Relaxed structures: SrAg2S2

One point defect at a time was put into SrAg2S2: Sr vacancy; Ag vacancy. The perfect cell has 30 atoms. Its lattice was held, and the atoms relaxed.

SrAg2S2 (I41/amd), relaxed in r2SCAN:
{"group": "I4_1/amd", "origin": 2, "cell": {"a": 6.1, "c": 12.836}, "sites": [["Ag", "8d", 0, 0, 0.5], ["S", "8e", 0, 0.25, 0.1068], ["Sr", "4a", 0, 0.25, 0.875]]}

SrAg2S2 (I41/amd), relaxed in r2SCAN+D3(BJ):
{"group": "I4_1/amd", "origin": 2, "cell": {"a": 6.023, "c": 12.799}, "sites": [["Ag", "8d", 0, 0, 0.5], ["S", "8e", 0, 0.25, 0.1055], ["Sr", "4a", 0, 0.25, 0.875]]}

A neutral Sr vacancy in SrAg2S2 (I41/amd), 30-atom cell, relaxed in r2SCAN:
{"group": "F222", "cell": {"a": 8.627, "b": 12.836, "c": 25.88}, "sites": [["Ag", "16k", 0.1126, 0.122, 0.877], ["Ag", "16k", 0.1243, 0.0847, 0.5393], ["Ag", "16k", 0.1331, 0.1262, 0.2055], ["S", "8f", 0, 0.2305, 0.5], ["S", "8i", 0.25, 0.017, 0.75], ["S", "16k", 0.0014, 0.2319, 0.6659], ["S", "16k", 0.2383, 0.029, 0.0934], ["Sr", "4d", 0.25, 0.25, 0.75], ["Sr", "8g", 0, 0, 0.3307], ["Sr", "8h", 0.25, 0.25, 0.0785]]}

A neutral Sr vacancy in SrAg2S2 (I41/amd), 30-atom cell, relaxed in PBEsol:
{"group": "F222", "cell": {"a": 8.496, "b": 12.681, "c": 25.489}, "sites": [["Ag", "16k", 0.1136, 0.1218, 0.4556], ["Ag", "16k", 0.125, 0.1662, 0.7898], ["Ag", "16k", 0.1405, 0.1286, 0.1264], ["S", "8f", 0, 0.2332, 0], ["S", "8i", 0.25, 0.0206, 0.75], ["S", "16k", 0.0162, 0.2201, 0.3438], ["S", "16k", 0.2492, 0.019, 0.9158], ["Sr", "4a", 0, 0, 0], ["Sr", "8g", 0, 0, 0.3283], ["Sr", "8h", 0.25, 0.25, 0.581]]}

A neutral Sr vacancy in SrAg2S2 (I41/amd), 30-atom cell, relaxed in r2SCAN+D3(BJ):
{"group": "F222", "cell": {"a": 8.518, "b": 12.799, "c": 25.554}, "sites": [["Ag", "16k", 0.1195, 0.1242, 0.4559], ["Ag", "16k", 0.12, 0.1598, 0.7869], ["Ag", "16k", 0.1411, 0.1264, 0.1302], ["S", "8f", 0, 0.2319, 0], ["S", "8i", 0.25, 0.0115, 0.75], ["S", "16k", 0.015, 0.2213, 0.3402], ["S", "16k", 0.2484, 0.0192, 0.9156], ["Sr", "4a", 0, 0, 0], ["Sr", "8g", 0, 0, 0.3294], ["Sr", "8h", 0.25, 0.25, 0.5826]]}

A neutral Ag vacancy in SrAg2S2 (I41/amd), 30-atom cell, relaxed in r2SCAN:
{"group": "P-1", "cell": {"a": 7.733, "b": 7.733, "c": 13.64, "alpha": 100.16, "beta": 100.16, "gamma": 112.19}, "sites": [["Ag", "1a", 0, 0, 0], ["Ag", "1f", 0.5, 0, 0.5], ["Ag", "1h", 0.5, 0.5, 0.5], ["Ag", "2i", 0.0378, 0.6524, 0.282], ["Ag", "2i", 0.1885, 0.159, 0.8445], ["Ag", "2i", 0.2038, 0.7209, 0.8539], ["Ag", "2i", 0.3267, 0.3319, 0.6721], ["S", "2i", 0.0496, 0.7685, 0.0864], ["S", "2i", 0.1202, 0.3609, 0.2447], ["S", "2i", 0.1893, 0.9706, 0.4133], ["S", "2i", 0.2775, 0.5587, 0.5861], ["S", "2i", 0.3984, 0.1007, 0.7461], ["S", "2i", 0.4963, 0.2873, 0.0715], ["Sr", "2i", 0.0414, 0.79, 0.5827], ["Sr", "2i", 0.2989, 0.5483, 0.0827], ["Sr", "2i", 0.3655, 0.1306, 0.2451]]}

A neutral Ag vacancy in SrAg2S2 (I41/amd), 30-atom cell, relaxed in PBEsol:
{"group": "P-1", "cell": {"a": 7.632, "b": 7.632, "c": 13.434, "alpha": 100.14, "beta": 100.14, "gamma": 112.35}, "sites": [["Ag", "1a", 0, 0, 0], ["Ag", "1f", 0.5, 0, 0.5], ["Ag", "1h", 0.5, 0.5, 0.5], ["Ag", "2i", 0.0258, 0.6527, 0.2711], ["Ag", "2i", 0.2078, 0.1499, 0.8551], ["Ag", "2i", 0.2196, 0.737, 0.8594], ["Ag", "2i", 0.3248, 0.3258, 0.6722], ["S", "2i", 0.0431, 0.7668, 0.0901], ["S", "2i", 0.1081, 0.3584, 0.2411], ["S", "2i", 0.1866, 0.9652, 0.4119], ["S", "2i", 0.2787, 0.5567, 0.5882], ["S", "2i", 0.406, 0.0983, 0.7444], ["S", "2i", 0.4792, 0.2719, 0.0628], ["Sr", "2i", 0.0429, 0.7907, 0.5828], ["Sr", "2i", 0.2951, 0.5475, 0.0827], ["Sr", "2i", 0.3585, 0.1325, 0.2456]]}

A neutral Ag vacancy in SrAg2S2 (I41/amd), 30-atom cell, relaxed in r2SCAN+D3(BJ):
{"group": "P-1", "cell": {"a": 7.687, "b": 7.687, "c": 13.468, "alpha": 100.09, "beta": 100.09, "gamma": 112.71}, "sites": [["Ag", "1d", 0.5, 0, 0], ["Ag", "1f", 0.5, 0, 0.5], ["Ag", "1h", 0.5, 0.5, 0.5], ["Ag", "2i", 0.1434, 0.1202, 0.8613], ["Ag", "2i", 0.1487, 0.702, 0.8532], ["Ag", "2i", 0.1553, 0.6567, 0.3284], ["Ag", "2i", 0.2522, 0.3722, 0.7249], ["S", "2i", 0.0825, 0.7902, 0.0636], ["S", "2i", 0.1626, 0.3553, 0.2561], ["S", "2i", 0.1895, 0.9713, 0.4123], ["S", "2i", 0.2732, 0.5553, 0.5875], ["S", "2i", 0.3705, 0.1128, 0.7589], ["S", "2i", 0.455, 0.6751, 0.9104], ["Sr", "2i", 0.0404, 0.7924, 0.5826], ["Sr", "2i", 0.2872, 0.5354, 0.0831], ["Sr", "2i", 0.3849, 0.1148, 0.2454]]}
